Relaxed point defects in Pb4TiO6 (Cc)

Each is one defect in a periodic cell, named by the atoms that it adds and removes. Nearby atoms may have rearranged, and its site needn't be the most stable one. Unless it was free, the lattice is the bulk crystal's, which may come from another functional.

Co in place of one Ti atom (CoO36Pb24Ti5, charge +2, atomic moments summing to 2.8 μB), loosely relaxed in r2SCAN:
66
Lattice="-10.3532 0 -0.023 -5.1766 10.024 -0.0115 3.6243 0 -12.0889" pbc="T T T"
Pb -3.032 7.604 -12.102
Pb -6.755 7.938 -12.107
O -0.642 0.743 -12.046
O -0.72 7.129 -11.983
Pb -2.913 1.25 -11.941
O 2.244 2.467 -11.764
O -8.558 9.137 -11.544
O -2.938 5.649 -10.924
O -7.871 5.923 -10.843
O 0.23 4.095 -10.463
Pb 0.512 1.719 -10.4
Pb -5.162 5.03 -10.372
Pb -10.334 8.381 -10.259
O -2.679 8.911 -10.328
O -4.657 1.916 -10.184
O -5.162 7.431 -10.08
O -2.109 1.999 -9.961
Ti -8.942 5.151 -9.576
Ti -3.882 8.234 -9.106
Co -3.506 2.078 -8.929
O -10.04 6.404 -8.769
Pb -1.807 5.213 -8.701
Pb -6.808 2.19 -8.38
O -8.024 4.149 -8.358
Pb -6.944 9.423 -8.301
O -3.092 6.997 -7.991
O -4.694 9.463 -7.982
O -4.702 2.818 -7.734
O -2.518 1.486 -7.463
Pb 0.534 2.334 -6.596
Pb -4.75 5.746 -6.648
Pb -9.862 9.103 -6.409
O -7.613 1.87 -6.298
O -2.731 4.557 -6.323
O -7.677 8.564 -6.347
Pb -8.575 5.812 -6.111
Pb -3.291 9.092 -5.892
Pb -3.525 2.57 -5.847
O -9.88 4.153 -5.26
O -4.603 7.436 -5.152
O -4.576 0.926 -5.025
O -10.097 7.366 -4.902
O 0.336 0.693 -4.832
O -5.002 3.852 -4.778
Pb -1.49 4.956 -4.457
Pb -6.578 8.304 -4.37
Pb -6.658 1.724 -4.264
O -1.901 2.621 -4.282
O -6.986 5.99 -4.293
O -12.023 9.368 -3.975
Ti -0.536 1.609 -3.51
Ti -5.656 4.995 -3.484
Ti -10.786 8.204 -3.366
Pb -8.771 4.643 -2.5
O -4.428 5.851 -2.455
O -9.786 2.536 -2.404
O -9.488 9.006 -2.412
O -1.297 0.51 -2.261
O -6.59 4.039 -2.255
Pb -3.611 1.061 -2.103
O -11.677 7.161 -2.118
Pb -3.507 7.854 -1.991
Pb -11.685 4.56 -0.607
Pb -10.195 1.221 -0.456
O -9.447 4.76 -0.358
Pb -4.902 4.745 -0.196

Na in place of one Pb atom (NaO36Pb23Ti6, charge -1), loosely relaxed in r2SCAN:
66
Lattice="-10.3532 0 -0.023 -5.1766 10.024 -0.0115 3.6243 0 -12.0889" pbc="T T T"
Pb -1.478 4.379 -12.074
Pb -6.777 7.578 -12.075
Na -6.769 0.91 -12.045
O -2.809 5.968 -11.232
O -8.054 9.226 -11.24
O -7.943 2.574 -11.042
O -8.205 5.98 -10.852
O -2.946 2.723 -10.797
O -3.104 9.316 -10.679
Pb 0.463 1.701 -10.352
Pb -4.728 5.06 -10.381
Pb -10.073 8.56 -10.44
O -5.061 0.813 -10.232
O 0.076 4.059 -10.034
O -5.157 7.338 -10.023
Ti -3.787 1.809 -9.408
Ti -8.963 5.113 -9.393
Ti -3.867 8.385 -9.293
Pb -6.932 2.155 -8.512
Pb -1.725 5.458 -8.363
Pb -6.987 8.816 -8.403
O -2.686 0.871 -8.314
O -7.806 4.238 -8.296
O -4.7 2.846 -8.182
O -9.872 6.178 -8.17
O -2.706 7.487 -8.221
O -4.782 9.44 -8.071
Pb 0.412 2.205 -6.388
Pb -4.709 5.591 -6.423
Pb -9.946 8.916 -6.446
O -7.748 1.813 -6.313
O -7.733 8.559 -6.255
O -2.506 5.156 -6.224
Pb -3.338 2.348 -6.081
Pb -8.497 5.682 -6.105
Pb -3.342 9.034 -6.051
O -4.721 0.81 -5.254
O -9.843 4.138 -5.239
O -4.682 7.47 -5.176
O 0.375 0.617 -4.671
O -4.809 4.008 -4.722
O -10.028 7.343 -4.749
Pb -6.648 1.631 -4.377
Pb -1.416 4.919 -4.286
Pb -6.639 8.283 -4.32
O -1.647 2.599 -4.019
O -6.887 5.952 -4.039
O -12.055 9.339 -4.043
Ti -5.592 4.923 -3.294
Ti -10.786 8.264 -3.313
Ti -0.401 1.523 -3.225
Pb -3.536 1.202 -2.354
Pb -3.577 7.947 -2.381
Pb -8.717 4.479 -2.342
O -9.608 9.155 -2.282
O -9.595 2.415 -2.184
O -4.463 5.866 -2.239
O -1.377 0.486 -2.078
O -6.49 3.868 -2.071
O -11.735 7.245 -2.1
Pb -6.496 1.099 -0.384
Pb -11.617 4.221 -0.363
Pb -6.568 7.922 -0.367
O -4.382 8.499 -0.291
O -4.269 1.501 -0.212
O -9.437 4.83 -0.214

Na in place of one Pb atom (NaO36Pb23Ti6, charge +1), loosely relaxed in r2SCAN:
66
Lattice="-10.3532 0 -0.023 -5.1766 10.024 -0.0115 3.6243 0 -12.0889" pbc="T T T"
Na -6.865 0.83 -12.054
Pb -6.934 7.392 -11.94
O -2.808 5.937 -11.286
O -3.152 2.662 -10.926
O -8.37 5.894 -10.893
O -7.78 2.567 -10.726
O -3.11 9.233 -10.657
O -8.629 9.924 -10.676
Pb -4.704 5.009 -10.465
Pb 0.412 1.6 -10.273
Pb -10.533 8.58 -10.268
O 0.054 3.903 -9.994
O -5.185 7.241 -10.04
O -5.647 0.791 -9.754
Ti -3.774 1.524 -9.584
Ti -9.022 5.018 -9.396
Ti -3.916 8.303 -9.291
Pb -6.788 2.335 -8.722
O -4.709 2.788 -8.382
Pb -1.766 5.386 -8.356
Pb -7.049 8.892 -8.4
O -2.571 1.048 -8.282
O -7.745 4.233 -8.308
O -9.926 6.074 -8.2
O -2.743 7.429 -8.213
O -4.815 9.382 -8.077
O -7.593 1.658 -6.845
Pb 0.493 2.231 -6.421
Pb -4.667 5.61 -6.386
Pb -9.975 8.881 -6.392
O -7.729 8.571 -6.266
Pb -3.282 2.37 -6.246
O -2.438 5.194 -6.188
Pb -8.472 5.726 -6.064
Pb -3.312 8.982 -6.085
O -4.62 0.84 -5.336
O -9.684 4.088 -5.149
O -4.656 7.473 -5.126
O -4.802 4.051 -4.688
O -9.958 7.242 -4.707
O 0.713 0.832 -4.621
Pb -6.59 1.614 -4.649
Pb -1.368 4.859 -4.279
Pb -6.649 8.282 -4.307
O -1.603 2.515 -4.169
O -11.856 9.349 -4.087
O -6.912 5.966 -4.041
Ti -5.603 4.935 -3.282
Ti -10.694 8.203 -3.283
Ti -0.327 1.609 -3.245
Pb -3.474 1.121 -2.367
Pb -8.72 4.632 -2.428
Pb -3.557 7.936 -2.339
O -9.428 9.037 -2.319
O -4.517 5.879 -2.163
O -1.28 0.504 -2.143
O -6.52 3.839 -2.109
O -11.69 7.225 -2.051
O -9.85 2.698 -2.049
Pb -6.442 1.075 -0.444
Pb -6.631 7.892 -0.418
Pb -11.586 4.09 -0.341
O -9.634 5.276 -0.28
O -4.458 8.559 -0.283
O -4.223 1.417 -0.152
Pb -5.097 4.373 -0.046

Na in place of one Pb atom (NaO36Pb23Ti6, atomic moments summing to 0.9 μB), loosely relaxed in r2SCAN:
66
Lattice="-10.3532 0 -0.023 -5.1766 10.024 -0.0115 3.6243 0 -12.0889" pbc="T T T"
Na -6.849 0.836 -12.047
Pb -6.901 7.415 -11.939
O -2.817 5.927 -11.256
O -7.865 2.586 -10.934
O -3.142 2.633 -10.941
O -8.388 5.977 -10.903
O -3.117 9.236 -10.668
O -8.425 9.834 -10.713
Pb -4.728 4.985 -10.443
Pb 0.45 1.644 -10.324
Pb -10.376 8.564 -10.349
O -5.532 0.769 -9.95
O 0.045 3.954 -9.998
O -5.173 7.232 -10.021
Ti -3.777 1.508 -9.593
Ti -9.024 5.074 -9.404
Ti -3.898 8.309 -9.286
Pb -6.851 2.243 -8.665
O -4.671 2.72 -8.388
O -7.751 4.303 -8.356
Pb -1.768 5.397 -8.355
Pb -7.039 8.85 -8.417
O -2.643 0.944 -8.245
O -9.935 6.107 -8.174
O -2.72 7.445 -8.209
O -4.808 9.386 -8.083
O -7.606 1.745 -6.533
Pb 0.503 2.21 -6.361
Pb -4.669 5.597 -6.372
Pb -9.98 8.852 -6.404
Pb -3.288 2.314 -6.328
O -7.748 8.521 -6.27
O -2.453 5.183 -6.19
Pb -8.473 5.695 -6.103
Pb -3.322 8.996 -6.053
O -4.635 0.827 -5.368
O -9.725 4.097 -5.154
O -4.666 7.466 -5.125
O -4.834 4.08 -4.661
O -9.967 7.238 -4.713
O 0.647 0.77 -4.573
Pb -6.548 1.624 -4.509
Pb -1.395 4.847 -4.284
Pb -6.663 8.296 -4.322
O -1.608 2.522 -4.121
O -11.884 9.318 -4.095
O -6.933 6.003 -4.019
Ti -5.627 4.973 -3.261
Ti -10.7 8.196 -3.288
Ti -0.34 1.601 -3.202
Pb -3.485 1.152 -2.395
Pb -8.749 4.654 -2.411
Pb -3.546 7.948 -2.35
O -9.444 9.068 -2.346
O -4.521 5.905 -2.153
O -1.307 0.516 -2.091
O -6.552 3.897 -2.076
O -11.692 7.225 -2.051
O -9.826 2.692 -2.037
Pb -6.414 1.029 -0.461
Pb -11.632 4.135 -0.41
Pb -6.606 7.883 -0.408
O -9.616 5.277 -0.261
O -4.432 8.552 -0.307
O -4.213 1.47 -0.206
Pb -5.115 4.354 -0.023

Na in place of one Pb atom (NaO36Pb23Ti6, charge +3), relaxed in r2SCAN:
66
Lattice="-10.3532 0 -0.023 -5.1766 10.024 -0.0115 3.6243 0 -12.0889" pbc="T T T"
O -7.801 9.241 -11.153
O -2.698 5.856 -11.116
O -7.75 2.471 -10.872
O -2.612 2.533 -10.783
O -2.756 9.248 -10.766
O -8.141 5.981 -10.688
Pb 0.381 1.711 -10.46
O -5.067 7.546 -10.412
Pb -9.882 8.422 -10.431
Pb -4.76 5.177 -10.35
O -4.949 0.792 -10.236
O 0.234 3.96 -10.076
Ti -3.729 8.373 -9.485
Ti -3.611 1.739 -9.412
Ti -8.91 5.082 -9.269
Pb -6.779 2.207 -8.672
Pb -6.831 8.744 -8.552
O -4.566 2.899 -8.363
Pb -1.741 5.219 -8.433
O -2.848 7.201 -8.357
O -2.656 0.707 -8.252
O -7.669 4.242 -8.264
O -4.5 9.471 -8.223
O -9.96 6.114 -8.134
Pb -4.983 5.496 -6.613
O -7.905 8.165 -6.387
Pb -3.067 8.567 -6.381
Pb -9.705 9.545 -6.421
Pb -9.42 1.946 -6.104
O -2.718 4.842 -6.143
Pb -8.938 6.159 -5.885
Pb -3.395 2.617 -5.794
O -4.755 7.46 -5.52
O -7.393 0.854 -5.288
O -10.358 7.845 -4.914
O -5.051 3.931 -4.827
O -0.121 0.644 -4.689
O -10.493 3.389 -4.62
Pb -6.539 8.398 -4.5
O -4.545 0.568 -4.241
O -6.939 6.048 -4.206
Pb -1.809 4.995 -4.069
O -12.47 9.971 -4.128
Na -6.32 2.124 -3.845
O -2.427 2.667 -3.516
Ti -10.907 8.91 -3.528
Ti -0.55 1.895 -3.4
Ti -5.677 5.01 -3.43
O -4.405 5.91 -2.516
O -11.924 7.815 -2.485
Pb -3.764 8.132 -2.519
Pb -3.418 0.978 -2.396
Pb -8.784 4.438 -2.345
O -9.64 2.357 -2.191
O -6.535 3.891 -2.222
O -1.386 0.616 -2.123
O -9.764 9.237 -2.006
O -4.166 1.762 -0.563
Pb -6.419 1.02 -0.413
Pb -6.395 7.672 -0.371
O -4.176 8.212 -0.283
Pb -11.591 4.293 -0.163
O -9.382 4.712 -0.185
Pb -10.375 7.628 -0.214
Pb -10.203 0.906 -0.103
Pb -5.034 4.312 -0.094

Na in place of one Pb atom (NaO36Pb23Ti6, charge +2, atomic moments summing to 0.8 μB), loosely relaxed in r2SCAN:
66
Lattice="-10.3532 0 -0.023 -5.1766 10.024 -0.0115 3.6243 0 -12.0889" pbc="T T T"
Pb -6.769 0.764 -11.966
Pb -6.849 7.653 -11.998
O -2.822 5.841 -11.248
O -8.229 9.351 -11.13
O -3.116 2.469 -10.858
O -8.273 5.956 -10.851
O -3.158 9.45 -10.819
O -7.804 2.483 -10.548
Pb -4.784 5.112 -10.367
Pb 0.235 1.629 -10.309
Pb -10.115 8.372 -10.281
O 0.046 3.973 -10.147
O -5.074 7.405 -10.137
O -5.491 0.696 -9.9
Ti -3.913 1.621 -9.437
Ti -9.045 5.06 -9.43
Ti -3.853 8.502 -9.353
Pb -6.872 2.394 -8.601
Pb -1.81 5.504 -8.434
O -2.811 0.77 -8.321
O -4.808 2.865 -8.344
O -9.969 6.165 -8.319
O -2.705 7.582 -8.303
Pb -6.978 8.767 -8.346
O -4.841 9.589 -8.258
O -7.856 4.286 -8.242
O -7.593 1.668 -6.8
Pb 0.522 2.327 -6.52
Pb -4.578 5.808 -6.356
O -2.387 5.232 -6.242
Pb -8.484 5.808 -6.116
O -7.563 8.625 -6.136
Pb -9.729 9.181 -6.117
Pb -3.326 2.515 -5.911
Pb -3.155 9.186 -5.876
O -9.652 4.14 -5.184
O -4.486 7.553 -4.962
O 0.66 0.897 -4.726
O -4.585 4.103 -4.737
O -9.944 7.386 -4.654
O -4.301 0.882 -4.621
Na -6.619 1.647 -4.362
Pb -1.294 4.993 -4.336
O -6.819 5.869 -4.252
O -1.682 2.649 -4.244
Pb -6.554 8.203 -4.199
O -12.034 9.314 -3.986
Ti -0.399 1.664 -3.391
Ti -5.595 4.828 -3.38
Ti -10.821 8.219 -3.237
O -6.562 3.58 -2.466
Pb -8.697 4.59 -2.454
Pb -3.552 1 -2.429
O -1.355 0.496 -2.315
Pb -3.608 7.823 -2.304
O -9.871 2.699 -2.24
O -4.705 5.803 -2.105
O -11.753 7.119 -2.071
O -9.664 9.071 -2.102
Pb -6.543 1.008 -0.528
Pb -6.661 7.691 -0.392
O -4.282 1.473 -0.309
Pb -11.534 4.225 -0.292
O -9.484 4.969 -0.245
Pb -5.143 4.259 -0.059
O -4.502 8.38 -0.138

N in place of one O atom (NO35Pb24Ti6, charge -1), loosely relaxed in r2SCAN:
66
Lattice="-10.3532 0 -0.023 -5.1766 10.024 -0.0115 3.6243 0 -12.0889" pbc="T T T"
Pb -6.666 0.985 -12.06
Pb -1.549 4.316 -12.065
O -8.069 2.552 -11.323
O -8.05 9.233 -11.29
O -2.868 5.89 -11.176
O -3.102 2.748 -10.884
O -8.228 6.048 -10.808
O -3.035 9.344 -10.765
Pb 0.412 1.715 -10.359
Pb -4.841 5.024 -10.375
Pb -9.965 8.422 -10.37
O -5.071 0.701 -10.056
O -5.086 7.39 -10.057
O 0.13 4.031 -10.032
Ti -3.772 1.798 -9.385
Ti -8.957 5.123 -9.35
Ti -3.795 8.43 -9.331
O -2.508 0.927 -8.376
Pb -1.763 5.454 -8.382
Pb -6.926 8.827 -8.43
Pb -6.791 2.178 -8.299
O -7.761 4.272 -8.312
O -2.63 7.532 -8.275
N -4.614 2.868 -8.088
O -9.896 6.147 -8.128
O -4.728 9.463 -8.108
Pb -9.979 8.897 -6.482
Pb 0.493 2.249 -6.445
Pb -4.8 5.477 -6.438
Pb -3.231 2.231 -6.322
O -2.594 5.103 -6.275
O -7.758 8.524 -6.33
O -7.657 1.96 -6.165
Pb -8.54 5.691 -6.04
Pb -3.394 9.028 -6.018
O -4.655 0.786 -5.33
O -9.942 4.143 -5.257
O -4.747 7.467 -5.203
O 0.27 0.648 -4.771
O -10.024 7.333 -4.767
O -4.946 4.069 -4.65
Pb -6.676 8.334 -4.374
Pb -6.469 1.663 -4.329
Pb -1.51 4.945 -4.326
O -12.026 9.327 -4.056
O -7.003 6.04 -3.95
O -1.6 2.707 -3.727
Ti -5.683 5.01 -3.25
Ti -10.78 8.244 -3.324
Ti -0.359 1.515 -3.232
Pb -8.791 4.434 -2.366
Pb -3.487 1.196 -2.347
Pb -3.565 7.943 -2.311
O -9.608 9.142 -2.284
O -9.427 2.273 -2.225
O -4.503 5.915 -2.211
O -11.718 7.229 -2.083
O -1.29 0.455 -2.028
O -6.564 3.938 -2.015
Pb -6.526 1.1 -0.446
Pb -11.787 4.455 -0.416
Pb -6.548 7.756 -0.367
O -9.565 4.801 -0.256
O -4.319 1.511 -0.223
O -4.341 8.183 -0.181
Pb -10.326 7.659 -0.023

N in place of one O atom (NO35Pb24Ti6, charge +1), loosely relaxed in r2SCAN:
66
Lattice="-10.3532 0 -0.023 -5.1766 10.024 -0.0115 3.6243 0 -12.0889" pbc="T T T"
O 2.055 2.413 -12.07
Pb -1.759 4.305 -12.088
Pb -6.846 7.57 -11.94
O -3.329 2.718 -11.163
O -3.051 5.9 -11.235
O -8.726 9.97 -10.818
O -8.59 6.637 -10.625
O -3.012 9.07 -10.575
Pb 0.493 1.611 -10.545
O 0.584 4.059 -10.302
Pb -4.978 4.989 -10.349
Pb -10.275 8.351 -10.296
O -5.262 7.239 -9.877
Ti -3.365 1.505 -9.705
Ti -8.871 5.288 -9.336
Ti -3.836 8.17 -9.209
O -1.79 1.286 -8.902
Pb -6.795 2.29 -8.568
O -7.403 4.54 -8.63
Pb -1.777 5.193 -8.394
Pb -6.889 8.952 -8.417
O -4.577 0.752 -8.336
N -4.496 2.254 -8.206
O -2.756 7.189 -8.105
O -9.997 5.885 -8
O -4.647 9.331 -8.014
O -7.453 2.009 -6.465
Pb 0.674 2.33 -6.519
Pb -4.82 5.398 -6.474
Pb -2.926 2.072 -6.366
O -2.618 4.618 -6.312
O -7.779 8.737 -6.332
Pb -10.052 9.089 -6.35
Pb -3.359 8.901 -6.01
Pb -8.611 5.771 -5.865
O -4.787 7.337 -5.283
O -4.49 0.957 -5.183
O -9.795 4.037 -4.993
O 0.495 0.776 -4.858
O -5.159 4.096 -4.651
O -10.014 7.107 -4.657
Pb -6.42 1.798 -4.46
Pb -6.654 8.376 -4.395
Pb -1.53 4.833 -4.346
O -11.735 9.32 -4.066
O -1.687 2.583 -3.896
O -7.133 6.139 -3.817
Ti -0.249 1.626 -3.384
Ti -10.659 8.138 -3.253
Ti -5.772 5.069 -3.23
Pb -3.389 1.032 -2.318
Pb -8.873 4.701 -2.286
Pb -3.542 7.903 -2.318
O -9.335 8.925 -2.31
O -0.965 0.407 -2.195
O -9.518 2.506 -2.186
O -4.503 5.874 -2.221
O -6.665 3.995 -1.994
O -11.706 7.252 -1.962
Pb -6.614 1.08 -0.678
Pb -12.215 4.581 -0.4
Pb -6.577 7.812 -0.362
Pb -10.186 1.191 -0.332
O -4.476 1.378 -0.247
O -4.331 8.154 -0.22
O -9.947 5.316 -0.08

N in place of one O atom (NO35Pb24Ti6, charge +3), loosely relaxed in r2SCAN:
66
Lattice="-10.3532 0 -0.023 -5.1766 10.024 -0.0115 3.6243 0 -12.0889" pbc="T T T"
Pb -6.616 0.942 -12.105
Pb -1.501 4.417 -12.075
O -2.836 5.962 -11.163
O -7.988 9.269 -11.128
O -7.774 2.547 -10.79
O -8.108 6.044 -10.769
O -2.889 2.578 -10.727
O -3.056 9.453 -10.695
Pb 0.382 1.767 -10.382
Pb -4.786 5.094 -10.371
Pb -10.021 8.452 -10.355
O -5.16 0.749 -10.086
O 0.218 4.095 -10.066
O -5.083 7.465 -10.029
Ti -3.753 1.69 -9.367
Ti -8.907 5.184 -9.304
Ti -3.839 8.549 -9.287
Pb -6.938 2.269 -8.582
Pb -7.026 8.597 -8.539
Pb -1.751 5.571 -8.37
O -7.683 4.349 -8.271
O -2.705 0.726 -8.187
O -4.651 2.835 -8.244
O -2.703 7.643 -8.211
O -9.862 6.246 -8.121
O -4.87 9.555 -8.05
Pb -0.172 1.569 -6.968
Pb -9.989 8.968 -6.542
Pb -4.833 5.618 -6.398
O -2.609 5.193 -6.288
O -7.83 8.033 -6.34
Pb -3.405 2.373 -6.162
N -8.283 2.081 -5.953
Pb -3.277 8.969 -5.972
Pb -8.738 5.916 -5.942
O -8.693 3.123 -5.45
O -4.716 0.798 -5.281
O -4.584 7.452 -5.129
O 0.058 0.442 -5.012
O -10.192 7.434 -4.793
O -4.515 4.17 -4.495
Pb -6.629 8.301 -4.397
O -1.397 2.844 -4.16
O -6.849 5.952 -4.191
Pb -6.525 1.582 -4.139
Pb -2.209 4.992 -4.117
O -12.173 9.405 -3.931
Ti -0.329 1.547 -3.495
Ti -10.857 8.3 -3.286
Ti -5.632 5.01 -3.233
O -9.26 2.193 -2.622
Pb -3.477 1.227 -2.418
Pb -8.785 4.388 -2.41
Pb -3.625 8.052 -2.284
O -9.678 9.22 -2.276
O -1.289 0.629 -2.22
O -6.569 3.949 -2.055
O -4.605 5.996 -2.119
O -11.786 7.282 -2.059
Pb -6.387 1.09 -0.392
O -4.161 1.594 -0.287
O -9.434 4.678 -0.256
Pb -6.616 7.827 -0.316
Pb -11.64 4.323 -0.187
O -4.417 8.456 -0.155
Pb -10.377 7.655 -0.032

N in place of one O atom (NO35Pb24Ti6, atomic moments summing to 0.7 μB), loosely relaxed in r2SCAN:
66
Lattice="-10.3532 0 -0.023 -5.1766 10.024 -0.0115 3.6243 0 -12.0889" pbc="T T T"
Pb -1.529 4.336 -12.078
O -8.124 2.562 -11.347
O -8.055 9.214 -11.283
O -2.89 5.892 -11.226
O -3.041 2.724 -10.773
O -8.166 5.997 -10.766
O -3.038 9.387 -10.772
Pb 0.35 1.74 -10.378
Pb -4.829 5.064 -10.375
Pb -9.98 8.407 -10.382
O -5.02 0.7 -10.084
O -5.051 7.405 -10.051
O 0.091 4.064 -10.041
Ti -3.785 1.79 -9.337
Ti -8.959 5.089 -9.34
Ti -3.789 8.484 -9.328
Pb -6.94 2.074 -8.459
Pb -1.735 5.542 -8.394
Pb -6.924 8.837 -8.399
O -2.606 0.898 -8.295
O -2.604 7.632 -8.256
O -7.856 4.147 -8.249
O -4.731 2.788 -8.098
O -9.859 6.159 -8.127
O -4.724 9.529 -8.111
Pb 0.326 2.225 -6.469
Pb -4.7 5.621 -6.408
Pb -9.903 8.919 -6.432
N -7.766 1.621 -6.274
O -2.498 5.199 -6.267
O -7.69 8.541 -6.271
Pb -8.482 5.689 -6.069
Pb -3.327 2.355 -6.044
Pb -3.364 9.175 -6.044
O -4.628 0.76 -5.154
O -9.831 4.116 -5.238
O -4.636 7.553 -5.211
O 0.192 0.574 -4.75
O -4.784 4.012 -4.741
O -9.983 7.33 -4.727
Pb -6.592 1.553 -4.304
Pb -1.41 4.962 -4.331
Pb -6.611 8.326 -4.335
O -6.821 5.966 -4.059
O -12.065 9.298 -4.078
O -1.701 2.657 -3.98
Ti -0.446 1.55 -3.296
Ti -5.574 4.9 -3.305
Ti -10.776 8.246 -3.319
Pb -8.722 4.491 -2.366
Pb -3.58 1.22 -2.328
O -9.557 2.391 -2.306
O -4.417 5.813 -2.258
Pb -3.566 7.888 -2.327
O -9.638 9.163 -2.257
O -6.508 3.882 -2.062
O -11.699 7.22 -2.09
O -1.363 0.537 -2.048
Pb -6.599 1.113 -0.38
Pb -11.738 4.48 -0.424
Pb -6.571 7.782 -0.367
O -4.393 1.502 -0.207
O -9.509 4.798 -0.244
O -4.36 8.173 -0.199
Pb -10.353 1.009 -0.027
Pb -10.309 7.683 -0.026

N in place of one O atom (NO35Pb24Ti6, charge +2, atomic moments summing to 0.7 μB), loosely relaxed in r2SCAN:
66
Lattice="-10.3532 0 -0.023 -5.1766 10.024 -0.0115 3.6243 0 -12.0889" pbc="T T T"
Pb -1.387 4.592 -12.041
Pb -7.027 7.53 -11.942
O -8.022 2.517 -11.493
O -2.942 6.024 -11.298
O -3.143 2.921 -10.969
O -8.444 5.922 -10.859
O -3.545 0.094 -10.671
Pb 0.408 1.656 -10.595
Pb -4.839 5.092 -10.493
O -2.788 9.147 -10.505
Pb -10.983 8.149 -10.237
O -5.183 7.407 -10.132
N -4.7 0.296 -10.017
O 0.126 3.812 -9.943
Ti -3.499 1.816 -9.478
Ti -9 4.984 -9.335
Ti -3.876 8.292 -9.24
Pb -6.81 2.13 -8.5
O -2.197 1.215 -8.391
O -7.714 4.181 -8.355
Pb -6.962 8.989 -8.377
O -4.596 2.702 -8.264
Pb -1.793 5.223 -8.292
O -2.819 7.261 -8.209
O -9.952 5.944 -8.065
O -4.743 9.372 -8.019
Pb 0.569 2.223 -6.461
O -7.56 1.773 -6.401
Pb -4.722 5.554 -6.356
O -7.682 8.608 -6.28
Pb -9.935 8.85 -6.337
O -2.506 5.049 -6.171
Pb -3.265 2.32 -6.114
Pb -8.482 5.639 -6.077
Pb -3.318 8.972 -5.984
O -4.606 0.757 -5.183
O -9.725 4.061 -5.115
O -4.673 7.425 -5.1
O 0.542 0.693 -4.698
O -4.812 3.914 -4.668
O -9.879 7.267 -4.642
Pb -6.566 1.566 -4.424
Pb -1.375 4.874 -4.28
Pb -6.651 8.234 -4.318
O -1.641 2.553 -4.045
O -11.942 9.25 -4.038
O -6.847 5.881 -3.93
Ti -0.29 1.603 -3.314
Ti -5.549 4.814 -3.238
Ti -10.724 8.175 -3.229
Pb -3.467 1.083 -2.467
Pb -8.696 4.694 -2.402
Pb -3.581 7.857 -2.361
O -9.613 2.582 -2.161
O -4.355 5.731 -2.245
O -9.563 9.066 -2.18
O -1.135 0.51 -2.076
O -11.719 7.154 -2.033
O -6.467 3.828 -1.91
Pb -6.555 1.654 -0.758
Pb -11.836 4.451 -0.564
O -4.37 1.86 -0.452
Pb -6.802 7.922 -0.404
O -9.693 5.434 -0.33
O -4.559 8.229 -0.318
Pb -10.152 1.104 -0.237

Fe in place of one Ti atom (FeO36Pb24Ti5, charge -2, atomic moments summing to 3.9 μB), loosely relaxed in r2SCAN:
66
Lattice="-10.3532 0 -0.023 -5.1766 10.024 -0.0115 3.6243 0 -12.0889" pbc="T T T"
Pb -6.645 7.583 -12.099
Pb -1.507 4.21 -12.003
O -7.969 2.549 -11.209
O -2.779 5.864 -11.085
O -7.885 9.139 -11.149
O -3.024 2.874 -10.898
O -8.188 6.022 -10.832
O -4.869 0.791 -10.742
O -3.04 9.254 -10.685
Pb -4.748 4.9 -10.371
Pb 0.482 1.686 -10.316
Pb -9.933 8.581 -10.334
O -5.112 7.286 -10.073
O 0.188 4.025 -10.005
Fe -3.847 1.855 -9.434
Ti -8.89 5.127 -9.353
Ti -3.881 8.357 -9.304
O -7.633 4.251 -8.403
Pb -1.717 5.487 -8.366
Pb -7.072 8.695 -8.389
Pb -6.656 2.243 -8.327
O -2.74 7.501 -8.162
O -3.288 0.461 -8.132
O -9.816 6.144 -8.115
O -4.846 9.435 -8.146
O -4.519 2.984 -7.9
Pb -9.984 9.072 -6.565
Pb 0.596 2.364 -6.491
Pb -4.786 5.44 -6.454
Pb -3.039 2.109 -6.408
O -2.588 5.021 -6.284
O -7.554 2.043 -6.233
O -7.842 8.427 -6.227
Pb -3.437 9.033 -6.066
Pb -8.573 5.807 -5.92
O -4.574 0.918 -5.326
O -9.941 4.126 -5.171
O -4.73 7.461 -5.224
O 0.24 0.79 -4.846
O -10.092 7.174 -4.76
O -5.058 4.123 -4.632
Pb -6.423 1.741 -4.349
Pb -1.553 4.979 -4.317
Pb -6.644 8.364 -4.321
O -11.917 9.357 -4.174
O -1.781 2.754 -3.799
O -7.067 6.128 -3.836
Ti -10.754 8.221 -3.384
Ti -0.483 1.611 -3.328
Ti -5.712 5.084 -3.213
O -9.49 9.081 -2.428
O -1.426 0.459 -2.258
Pb -3.601 1.199 -2.327
Pb -8.803 4.448 -2.348
O -4.486 6.003 -2.259
Pb -3.54 8.014 -2.306
O -9.616 2.329 -2.184
O -11.733 7.297 -2.097
O -6.576 3.986 -1.994
Pb -11.733 4.389 -0.379
Pb -6.607 1.058 -0.262
Pb -6.449 7.675 -0.296
O -9.508 4.786 -0.22
O -4.242 8.142 -0.155
Pb -10.351 0.931 -0.095
O -4.25 1.47 -0.123
